Relaxed structures from a DFT study of interstitial H at the intrinsic stacking fault on (111) in AlN (F-43m)

They can include metastable forms and reference structures, such as a clean host or a free molecule. Learned potentials proposed many of the starting structures, and made any amorphous part.

A guest at one site (Al132HN132, charge +1), relaxed in r2SCAN:
265
Lattice="9.2705 -5.3523 0 0 10.7047 0 0 0 27.7095" pbc="T T T"
Al 4.636 -2.677 0.022
Al 7.726 -2.677 0.022
Al 0 0 0.022
Al 3.091 0 0.022
Al 6.181 -0.001 0.022
Al 1.546 2.676 0.022
Al 4.635 2.676 0.022
Al 7.726 2.676 0.022
Al 0.001 5.352 0.022
Al 3.091 5.352 0.022
Al 6.18 5.352 0.022
Al 1.546 8.029 0.022
N 4.636 -2.676 1.916
N 7.726 -2.677 1.917
N 0 0 1.917
N 3.091 0 1.917
N 6.181 -0.001 1.916
N 1.545 2.676 1.917
N 4.635 2.676 1.917
N 7.725 2.676 1.916
N 0.001 5.352 1.916
N 3.09 5.352 1.916
N 6.181 5.352 1.916
N 1.545 8.029 1.917
Al 6.181 -3.569 2.541
Al 1.545 -0.892 2.542
Al 4.636 -0.892 2.541
Al 7.726 -0.892 2.541
Al 0.001 1.784 2.542
Al 3.09 1.784 2.542
Al 6.18 1.784 2.541
Al 1.546 4.46 2.541
Al 4.635 4.46 2.541
Al 7.726 4.46 2.541
Al 0 7.137 2.541
Al 3.091 7.137 2.541
N 6.181 -3.569 4.439
N 1.545 -0.892 4.44
N 4.636 -0.893 4.439
N 7.727 -0.893 4.439
N 0.001 1.784 4.44
N 3.09 1.784 4.44
N 6.18 1.783 4.439
N 1.545 4.461 4.439
N 4.635 4.46 4.439
N 7.725 4.46 4.439
N 0 7.137 4.439
N 3.091 7.137 4.439
Al 7.726 -4.461 5.06
Al 3.091 -1.784 5.06
Al 6.182 -1.785 5.059
Al 1.545 0.892 5.062
Al 4.635 0.891 5.06
Al 7.726 0.892 5.058
Al 0.001 3.568 5.06
Al 3.09 3.568 5.06
Al 6.18 3.567 5.059
Al 1.546 6.245 5.059
Al 4.636 6.244 5.058
Al 0 8.921 5.06
N 7.727 -4.461 6.962
N 3.091 -1.783 6.962
N 6.182 -1.785 6.96
N 1.545 0.892 6.964
N 4.635 0.891 6.962
N 7.726 0.892 6.959
N 0.001 3.568 6.962
N 3.09 3.568 6.962
N 6.179 3.567 6.96
N 1.546 6.246 6.96
N 4.636 6.244 6.959
N 0 8.921 6.962
Al 4.636 -2.677 7.576
Al 7.727 -2.677 7.579
Al 0.001 0 7.581
Al 3.09 0 7.581
Al 6.181 -0.001 7.576
Al 1.545 2.676 7.581
Al 4.634 2.675 7.579
Al 7.725 2.676 7.576
Al 0.001 5.353 7.576
Al 3.091 5.353 7.576
Al 6.18 5.352 7.576
Al 1.545 8.03 7.579
N 4.636 -2.676 9.478
N 7.729 -2.678 9.485
N 0.002 0 9.489
N 3.09 0 9.489
N 6.181 0 9.478
N 1.545 2.675 9.489
N 4.633 2.674 9.485
N 7.726 2.676 9.478
N 0.001 5.352 9.478
N 3.09 5.352 9.478
N 6.181 5.352 9.478
N 1.545 8.032 9.485
Al 1.546 -0.893 10.101
Al 4.639 -0.894 10.095
Al 7.726 -0.891 10.094
Al 0 1.784 10.101
Al 3.091 1.784 10.101
Al 6.182 1.783 10.094
Al 1.546 4.464 10.095
Al 4.636 4.461 10.094
Al 7.723 4.458 10.095
Al -0.001 7.135 10.094
Al 3.092 7.135 10.094
Al 6.18 7.136 10.094
N 6.18 -3.568 11.996
N 1.546 -0.886 12.026
N 4.638 -0.894 11.998
N 7.725 -0.892 11.996
N 0.005 1.781 12.026
N 3.086 1.781 12.026
N 6.181 1.784 11.996
N 1.546 4.463 11.998
N 4.636 4.46 11.996
N 7.724 4.459 11.998
N 0.001 7.135 11.996
N 3.09 7.135 11.996
Al 6.183 -1.786 12.617
Al 9.269 -1.77 12.613
Al 1.545 0.892 12.586
Al 4.649 0.886 12.613
Al 7.726 0.892 12.614
Al 3.092 3.582 12.613
Al 6.178 3.566 12.618
Al 9.26 3.559 12.613
Al 1.546 6.247 12.618
Al 4.636 6.244 12.614
Al 7.713 6.239 12.613
Al 3.102 8.912 12.613
N 6.182 -1.785 14.508
N 9.265 -1.764 14.502
N 4.657 0.887 14.502
N 7.726 0.892 14.502
N 3.097 3.589 14.502
N 6.179 3.567 14.508
N 9.256 3.552 14.502
N 1.546 6.246 14.508
N 4.636 6.244 14.502
N 7.705 6.239 14.502
N 3.106 8.905 14.502
N 1.546 0.892 14.565
Al 9.149 -3.498 15.124
Al 4.644 -0.897 15.133
Al 7.713 -0.877 15.129
Al 6.201 1.787 15.129
Al 9.264 1.765 15.129
Al 3.212 1.854 15.124
Al 1.546 4.469 15.132
Al 4.649 4.475 15.129
Al 7.718 4.455 15.133
Al 3.097 7.117 15.129
Al 6.161 7.14 15.129
Al 1.546 9.672 15.124
H 1.545 0.893 15.593
N 6.183 -3.569 17.011
N 1.546 -0.879 16.997
N 4.637 -0.893 17.011
N 7.728 -0.894 17.011
N 0.012 1.777 16.997
N 3.079 1.777 16.997
N 6.179 1.783 17.011
N 1.546 4.461 17.011
N 4.634 4.459 17.011
N 7.725 4.46 17.011
N 0.001 7.138 17.011
N 3.09 7.139 17.011
Al 3.098 -1.785 17.642
Al 6.183 -1.785 17.641
Al 4.64 0.886 17.642
Al 7.726 0.892 17.642
Al 0.003 3.574 17.642
Al 3.088 3.574 17.642
Al 6.179 3.567 17.641
Al 9.264 3.567 17.642
Al 1.546 6.246 17.641
Al 4.636 6.244 17.642
Al 7.722 6.239 17.642
Al 1.546 0.892 17.704
N 7.729 -4.46 19.527
N 3.089 -1.782 19.527
N 6.181 -1.784 19.528
N 4.633 0.892 19.527
N 7.726 0.892 19.528
N 0.002 3.565 19.527
N 3.089 3.565 19.527
N 6.181 3.568 19.528
N 1.546 6.244 19.528
N 4.636 6.244 19.528
N 0.002 8.923 19.527
N 1.545 0.892 19.556
Al 4.636 -2.677 20.166
Al 7.725 -2.676 20.167
Al 3.097 -0.004 20.179
Al 6.181 -0.001 20.166
Al 1.546 2.684 20.179
Al 4.637 2.676 20.167
Al 7.725 2.676 20.166
Al 9.264 5.348 20.179
Al 0 5.353 20.166
Al 3.091 5.353 20.166
Al 6.18 5.352 20.166
Al 1.546 8.027 20.167
N 4.636 -2.676 22.053
N 7.726 -2.677 22.053
N 3.092 -0.001 22.06
N 6.181 0 22.053
N 1.545 2.677 22.06
N 4.635 2.676 22.054
N 7.726 2.676 22.053
N 0.001 5.352 22.053
N 3.09 5.352 22.053
N 6.181 5.352 22.053
N 1.546 8.029 22.053
N -0.001 10.704 22.06
Al 6.181 -3.569 22.689
Al 4.638 -0.893 22.692
Al 7.726 -0.892 22.689
Al -0.001 1.784 22.693
Al 3.092 1.784 22.693
Al 6.181 1.784 22.689
Al 1.546 4.462 22.692
Al 4.636 4.46 22.689
Al 7.724 4.459 22.692
Al 0 7.136 22.689
Al 3.091 7.136 22.689
Al 1.545 9.811 22.693
N 6.181 -3.569 24.578
N 1.545 -0.893 24.581
N 4.637 -0.893 24.58
N 7.726 -0.892 24.578
N 0 1.784 24.581
N 3.091 1.784 24.581
N 6.181 1.784 24.578
N 1.546 4.461 24.58
N 4.635 4.46 24.578
N 7.725 4.46 24.58
N 0 7.136 24.578
N 3.091 7.136 24.578
Al 7.725 -4.461 25.212
Al 3.091 -1.785 25.212
Al 6.182 -1.785 25.211
Al 1.545 0.892 25.213
Al 4.636 0.891 25.212
Al 7.726 0.892 25.21
Al 0 3.568 25.212
Al 3.091 3.568 25.212
Al 6.18 3.567 25.211
Al 1.546 6.245 25.211
Al 4.636 6.244 25.21
Al 0 8.92 25.212
N 7.726 -4.461 27.103
N 3.091 -1.784 27.103
N 6.181 -1.785 27.103
N 1.545 0.892 27.104
N 4.636 0.892 27.103
N 7.726 0.892 27.102
N 0.001 3.568 27.103
N 3.09 3.568 27.103
N 6.18 3.568 27.103
N 1.546 6.245 27.103
N 4.636 6.244 27.102
N 0 8.92 27.103

A guest at one site (Al132HN132, charge +1), relaxed in r2SCAN:
265
Lattice="9.2705 -5.3523 0 0 10.7047 0 0 0 27.7095" pbc="T T T"
Al 7.726 -2.677 0.025
Al 3.09 -0.002 0.024
Al 6.181 -0.001 0.025
Al 1.546 2.675 0.025
Al 4.635 2.675 0.025
Al 7.726 2.675 0.025
Al 0.001 5.351 0.025
Al 3.09 5.351 0.024
Al 6.18 5.351 0.025
Al 1.545 8.027 0.024
Al 4.636 8.027 0.024
Al 0 10.703 0.025
N 4.636 -2.676 1.916
N 7.726 -2.676 1.917
N 0 0 1.916
N 3.09 0 1.916
N 6.181 0 1.916
N 1.546 2.676 1.917
N 4.635 2.676 1.917
N 7.726 2.676 1.917
N 0 5.353 1.916
N 3.09 5.353 1.916
N 6.18 5.353 1.916
N 1.545 8.029 1.916
Al 6.181 -3.568 2.544
Al 1.545 -0.892 2.544
Al 4.636 -0.892 2.544
Al 7.726 -0.892 2.544
Al 0 1.784 2.544
Al 3.09 1.784 2.544
Al 6.181 1.784 2.544
Al 1.546 4.461 2.544
Al 4.635 4.461 2.544
Al 7.726 4.461 2.544
Al 0 7.137 2.544
Al 3.09 7.137 2.544
N 6.181 -3.566 4.439
N 1.545 -0.89 4.439
N 4.635 -0.89 4.439
N 7.726 -0.89 4.439
N 0.001 1.786 4.439
N 3.09 1.786 4.439
N 6.18 1.786 4.439
N 1.545 4.462 4.439
N 4.635 4.462 4.439
N 7.726 4.462 4.439
N 0 7.138 4.439
N 3.09 7.138 4.439
Al 7.726 -4.458 5.062
Al 3.09 -1.782 5.063
Al 6.181 -1.782 5.062
Al 1.545 0.894 5.063
Al 4.635 0.894 5.063
Al 7.726 0.894 5.062
Al 0 3.57 5.062
Al 3.09 3.57 5.062
Al 6.18 3.57 5.062
Al 1.545 6.246 5.062
Al 4.636 6.246 5.062
Al 0 8.922 5.062
N 7.726 -4.457 6.96
N 3.09 -1.78 6.961
N 6.18 -1.781 6.96
N 1.546 0.895 6.961
N 4.635 0.895 6.961
N 7.725 0.896 6.96
N 0.001 3.571 6.961
N 3.09 3.572 6.961
N 6.18 3.571 6.961
N 1.545 6.248 6.96
N 4.636 6.248 6.96
N 0 8.924 6.96
Al 4.636 -2.673 7.581
Al 7.725 -2.673 7.58
Al 0 0.003 7.58
Al 3.09 0.004 7.582
Al 6.181 0.003 7.58
Al 1.546 2.68 7.581
Al 4.635 2.68 7.581
Al 7.726 2.68 7.58
Al 0 5.356 7.58
Al 3.09 5.356 7.58
Al 6.181 5.356 7.58
Al 1.545 8.032 7.581
N 4.635 -2.672 9.482
N 7.725 -2.671 9.481
N 0.001 0.005 9.482
N 3.09 0.005 9.485
N 6.18 0.005 9.482
N 9.269 0.006 9.48
N 1.546 2.681 9.483
N 4.635 2.681 9.483
N 7.726 2.682 9.481
N 3.09 5.357 9.481
N 6.182 5.358 9.48
N 1.545 8.033 9.482
Al 6.181 -3.563 10.099
Al 9.269 -3.563 10.096
Al 1.545 -0.889 10.098
Al 4.636 -0.889 10.098
Al 7.725 -0.887 10.099
Al 3.09 1.79 10.1
Al 6.183 1.79 10.097
Al 1.543 4.467 10.095
Al 4.638 4.467 10.095
Al 7.726 4.465 10.099
Al 0 7.142 10.099
Al 3.09 7.141 10.1
N 6.181 -3.562 12.002
N 9.267 -3.562 12
N 1.545 -0.888 12.003
N 4.636 -0.888 12.003
N 7.725 -0.886 12.002
N 3.09 1.792 12.013
N 6.184 1.791 12
N 1.542 4.47 11.998
N 4.639 4.47 11.998
N 7.726 4.466 12.002
N 0 7.143 12.002
N 3.09 7.143 12.004
Al 7.723 -4.455 12.618
Al 3.09 -1.779 12.62
Al 6.183 -1.78 12.618
Al 9.269 -1.778 12.616
Al 1.535 0.894 12.605
Al 4.646 0.894 12.605
Al 7.728 0.897 12.618
Al 3.09 3.59 12.597
Al 6.182 3.575 12.616
Al 9.268 3.573 12.618
Al 1.544 6.253 12.618
Al 4.636 6.253 12.618
N 7.724 -4.455 14.512
N 3.09 -1.774 14.517
N 6.182 -1.778 14.513
N 1.542 0.902 14.505
N 4.639 0.902 14.505
N 7.727 0.897 14.512
N 0 3.573 14.511
N 3.09 3.598 14.496
N 6.181 3.573 14.511
N 9.269 3.574 14.513
N 1.546 6.251 14.512
N 4.635 6.251 14.512
Al 3.09 1.822 14.978
Al 6.179 -3.563 15.12
Al 9.261 -3.56 15.118
Al 4.643 -0.889 15.112
Al 7.726 -0.886 15.121
Al 6.19 1.792 15.118
Al 1.538 4.471 15.114
Al 4.643 4.471 15.114
Al 7.725 4.467 15.121
Al 0.002 7.141 15.12
Al 3.09 7.142 15.121
Al 1.538 9.815 15.112
H 3.09 0.684 16.714
N 9.241 -3.557 17.014
N 1.552 -0.867 17.016
N 4.629 -0.867 17.016
N 7.722 -0.887 17.013
N 3.09 1.687 16.968
N 6.21 1.796 17.014
N 1.554 4.434 17.009
N 4.627 4.433 17.009
N 7.729 4.465 17.013
N 0.016 7.135 17.011
N 3.09 7.136 17.012
N 6.165 7.135 17.011
Al 6.182 -1.79 17.635
Al 9.258 -1.777 17.64
Al 7.753 0.892 17.638
Al 3.09 3.589 17.645
Al 6.193 3.576 17.64
Al 9.269 3.562 17.635
Al 1.552 6.238 17.633
Al 4.629 6.238 17.633
Al 7.698 6.244 17.638
Al 3.09 8.911 17.644
Al 1.407 0.873 17.707
Al 4.773 0.873 17.707
N 6.179 -1.788 19.525
N 7.729 0.888 19.529
N 3.09 3.54 19.512
N 0 3.565 19.529
N 6.181 3.565 19.529
N 1.548 6.233 19.523
N 4.633 6.233 19.523
N 7.723 6.24 19.529
N 0.002 8.917 19.525
N 3.091 8.917 19.528
N 1.535 0.889 19.551
N 4.646 0.889 19.551
Al 7.724 -2.681 20.168
Al 3.091 -0.011 20.175
Al 6.197 -0.013 20.185
Al 1.536 2.677 20.179
Al 4.645 2.677 20.179
Al 7.728 2.672 20.168
Al 0.003 5.349 20.169
Al 3.091 5.344 20.163
Al 6.178 5.349 20.169
Al 9.254 5.339 20.185
Al 1.546 8.02 20.165
Al 4.635 8.02 20.165
N 3.091 5.343 22.047
N 7.726 -2.68 22.054
N 3.091 -0.004 22.055
N 6.183 -0.006 22.062
N 1.546 2.673 22.058
N 4.635 2.673 22.058
N 7.725 2.672 22.054
N 0.001 5.348 22.054
N 6.18 5.348 22.054
N 9.268 5.346 22.062
N 1.545 8.023 22.051
N 4.636 8.023 22.051
Al 9.269 -3.572 22.695
Al 4.636 -0.899 22.694
Al 7.729 -0.898 22.696
Al 3.091 1.78 22.695
Al 6.182 1.78 22.695
Al 1.545 4.457 22.694
Al 4.636 4.457 22.694
Al 7.722 4.455 22.696
Al 0 7.133 22.691
Al 3.091 7.13 22.688
Al 6.181 7.133 22.691
Al 1.545 9.806 22.694
N 4.636 -0.896 24.579
N 7.727 -0.895 24.581
N 0 1.781 24.58
N 3.091 1.781 24.58
N 6.181 1.781 24.58
N 1.546 4.458 24.579
N 4.635 4.458 24.579
N 7.724 4.457 24.581
N 0 7.134 24.578
N 3.091 7.132 24.575
N 6.181 7.134 24.578
N 1.546 9.809 24.579
Al 6.181 -1.787 25.214
Al 1.545 0.888 25.215
Al 4.636 0.888 25.215
Al 7.726 0.889 25.214
Al 0.001 3.565 25.216
Al 3.091 3.565 25.214
Al 6.18 3.565 25.216
Al 1.545 6.242 25.213
Al 4.636 6.242 25.213
Al 7.725 6.242 25.214
Al 0 8.918 25.214
Al 3.091 8.916 25.213
N 6.181 -1.786 27.103
N 1.545 0.89 27.103
N 4.636 0.89 27.103
N 7.726 0.891 27.103
N 0.001 3.567 27.104
N 3.09 3.567 27.103
N 6.18 3.567 27.104
N 1.546 6.243 27.102
N 4.635 6.243 27.102
N 7.726 6.243 27.103
N 0 8.919 27.103
N 3.09 8.918 27.102

A guest at one site (Al132HN132, charge +1), relaxed in r2SCAN:
265
Lattice="9.2705 -5.3523 0 0 10.7047 0 0 0 27.7095" pbc="T T T"
Al 4.635 -2.676 0.023
Al 7.725 -2.676 0.023
Al 0 0 0.023
Al 3.09 0 0.023
Al 6.18 0 0.023
Al 1.545 2.676 0.023
Al 4.635 2.676 0.023
Al 7.726 2.676 0.023
Al 0 5.352 0.023
Al 3.09 5.352 0.023
Al 6.181 5.352 0.023
Al 1.545 8.028 0.023
N 4.635 -2.676 1.915
N 7.725 -2.676 1.915
N 0 0 1.915
N 3.09 0 1.915
N 6.18 0 1.915
N 1.545 2.676 1.915
N 4.635 2.676 1.915
N 7.725 2.676 1.915
N 0 5.352 1.915
N 3.09 5.352 1.915
N 6.18 5.352 1.915
N 1.545 8.029 1.915
Al 6.18 -3.568 2.544
Al 1.545 -0.892 2.544
Al 4.635 -0.892 2.544
Al 7.726 -0.892 2.544
Al 0 1.784 2.544
Al 3.09 1.784 2.544
Al 6.18 1.784 2.544
Al 1.545 4.46 2.544
Al 4.635 4.46 2.544
Al 7.725 4.46 2.544
Al 0 7.136 2.544
Al 3.09 7.137 2.544
N 6.18 -3.568 4.439
N 1.545 -0.892 4.44
N 4.635 -0.892 4.44
N 7.726 -0.892 4.439
N 0 1.784 4.44
N 3.09 1.784 4.44
N 6.18 1.784 4.44
N 1.545 4.46 4.44
N 4.635 4.46 4.44
N 7.725 4.46 4.439
N 0 7.136 4.439
N 3.09 7.137 4.439
Al 7.725 -4.461 5.064
Al 3.09 -1.784 5.064
Al 6.181 -1.784 5.064
Al 1.545 0.892 5.065
Al 4.635 0.892 5.065
Al 7.726 0.892 5.064
Al 0 3.568 5.064
Al 3.09 3.568 5.065
Al 6.18 3.568 5.064
Al 1.545 6.245 5.064
Al 4.635 6.245 5.064
Al 0 8.921 5.064
N 7.725 -4.461 6.963
N 3.09 -1.783 6.964
N 6.181 -1.784 6.963
N 1.545 0.892 6.965
N 4.635 0.892 6.965
N 7.726 0.891 6.963
N 0.001 3.568 6.964
N 3.09 3.568 6.965
N 6.179 3.568 6.964
N 1.545 6.245 6.963
N 4.635 6.245 6.963
N -0.001 8.921 6.963
Al 4.635 -2.675 7.583
Al 7.726 -2.677 7.583
Al 0 0 7.584
Al 3.09 0.001 7.587
Al 6.181 0 7.584
Al 1.546 2.676 7.587
Al 4.635 2.676 7.587
Al 7.725 2.675 7.583
Al 0.001 5.352 7.583
Al 3.09 5.353 7.584
Al 6.179 5.352 7.583
Al 1.545 8.03 7.583
N 4.636 -2.674 9.485
N 7.727 -2.678 9.485
N -0.001 0 9.486
N 3.09 0.002 9.491
N 6.181 0 9.486
N 1.546 2.675 9.491
N 4.634 2.675 9.491
N 7.724 2.675 9.485
N 0.002 5.352 9.485
N 3.09 5.353 9.486
N 6.178 5.352 9.485
N 1.545 8.031 9.485
Al 6.18 -3.568 10.1
Al 1.544 -0.891 10.106
Al 4.636 -0.891 10.106
Al 7.727 -0.893 10.1
Al 0.001 1.783 10.105
Al 3.09 1.784 10.111
Al 6.18 1.783 10.105
Al 1.547 4.46 10.105
Al 4.634 4.46 10.105
Al 7.724 4.459 10.1
Al 0 7.137 10.1
Al 3.09 7.138 10.1
N 6.18 -3.568 12.002
N 1.544 -0.889 12.013
N 4.636 -0.889 12.013
N 7.727 -0.893 12.002
N 0.003 1.782 12.013
N 3.09 1.784 12.024
N 6.178 1.782 12.013
N 1.548 4.459 12.013
N 4.632 4.459 12.013
N 7.724 4.459 12.002
N 0 7.137 12.002
N 3.09 7.139 12.002
Al 6.183 -1.785 12.618
Al 9.269 -1.783 12.621
Al 1.544 0.891 12.631
Al 4.636 0.892 12.631
Al 7.728 0.89 12.618
Al 3.09 3.57 12.631
Al 6.181 3.569 12.621
Al 9.267 3.567 12.618
Al 1.546 6.248 12.618
Al 4.635 6.248 12.618
Al 7.723 6.242 12.618
Al 3.09 8.919 12.621
N 6.183 -1.784 14.509
N 9.269 -1.783 14.513
N 1.552 0.896 14.547
N 4.629 0.896 14.547
N 7.727 0.89 14.509
N 3.09 3.561 14.547
N 6.182 3.569 14.513
N 9.268 3.568 14.509
N 1.546 6.247 14.509
N 4.634 6.247 14.509
N 7.724 6.243 14.509
N 3.09 8.919 14.513
Al 6.18 -3.568 15.117
Al 9.255 -3.562 15.116
Al 4.638 -0.908 15.116
Al 7.723 -0.891 15.121
Al 3.09 1.784 15.1
Al 6.195 1.79 15.116
Al 1.533 4.47 15.116
Al 4.648 4.47 15.116
Al 7.727 4.462 15.121
Al 0 7.137 15.117
Al 3.09 7.134 15.121
Al 1.543 9.797 15.116
N 6.18 -3.568 17.006
N 9.248 -3.562 17.005
N 4.641 -0.915 17.005
N 7.723 -0.891 17.011
N 6.203 1.79 17.005
N 1.529 4.477 17.005
N 4.652 4.477 17.005
N 7.728 4.462 17.011
N 0 7.136 17.006
N 3.09 7.134 17.011
N 1.539 9.79 17.005
N 3.09 1.784 17.122
Al 6.193 -1.8 17.634
Al 9.261 -1.779 17.636
Al 1.421 0.82 17.626
Al 4.76 0.82 17.626
Al 7.745 0.889 17.634
Al 6.189 3.573 17.636
Al 9.258 3.553 17.634
Al 3.09 3.712 17.626
Al 7.706 6.241 17.634
Al 1.538 6.263 17.634
Al 4.642 6.263 17.634
Al 3.09 8.91 17.636
H 3.09 1.784 18.161
N 7.727 -4.459 19.524
N 6.179 -1.784 19.524
N 9.267 -1.782 19.523
N 1.549 0.894 19.504
N 4.631 0.894 19.504
N 7.724 0.893 19.524
N 3.09 3.563 19.504
N 6.183 3.57 19.523
N 1.545 6.243 19.524
N 4.636 6.243 19.524
N 0.002 8.921 19.524
N 3.09 8.917 19.523
Al 7.723 -2.676 20.164
Al 3.09 -0.015 20.164
Al 6.187 -0.004 20.167
Al 9.269 0.002 20.164
Al 1.532 2.683 20.164
Al 4.648 2.683 20.164
Al 7.728 2.676 20.164
Al 9.264 5.349 20.167
Al 3.09 5.359 20.167
Al 6.182 5.354 20.164
Al 1.544 8.026 20.164
Al 4.636 8.026 20.164
N 0.003 0.001 22.049
N 3.09 0.001 22.044
N 6.178 0.001 22.049
N 1.546 2.676 22.044
N 4.635 2.676 22.044
N 3.09 5.349 22.049
N 4.635 -2.677 22.05
N 7.725 -2.676 22.05
N 7.726 2.677 22.05
N -0.001 5.352 22.05
N 6.181 5.352 22.05
N 1.546 8.028 22.05
Al 6.18 -3.568 22.689
Al 9.269 -3.567 22.688
Al 4.635 -0.894 22.688
Al 7.725 -0.892 22.688
Al 3.09 1.784 22.685
Al 6.181 1.785 22.688
Al 1.544 4.461 22.688
Al 4.637 4.461 22.688
Al 7.726 4.461 22.688
Al 0 7.136 22.689
Al 3.09 7.136 22.688
Al 1.546 9.811 22.688
N 6.18 -3.568 24.575
N 1.546 -0.892 24.574
N 4.635 -0.892 24.574
N 7.725 -0.892 24.575
N 0.001 1.785 24.574
N 3.09 1.784 24.572
N 6.18 1.785 24.574
N 1.545 4.459 24.574
N 4.636 4.459 24.574
N 7.726 4.461 24.575
N 0 7.136 24.575
N 3.09 7.135 24.575
Al 7.726 -4.46 25.211
Al 3.09 -1.785 25.211
Al 6.18 -1.784 25.211
Al 1.545 0.892 25.21
Al 4.635 0.892 25.21
Al 7.725 0.892 25.211
Al -0.001 3.569 25.211
Al 3.09 3.568 25.21
Al 6.181 3.569 25.211
Al 1.545 6.244 25.211
Al 4.636 6.244 25.211
Al 0.001 8.92 25.211
N 7.726 -4.46 27.1
N 3.09 -1.784 27.1
N 6.18 -1.784 27.1
N 1.545 0.892 27.099
N 4.635 0.892 27.099
N 7.725 0.892 27.1
N 0 3.568 27.1
N 3.09 3.568 27.099
N 6.181 3.568 27.1
N 1.545 6.244 27.1
N 4.635 6.244 27.1
N 0 8.921 27.1
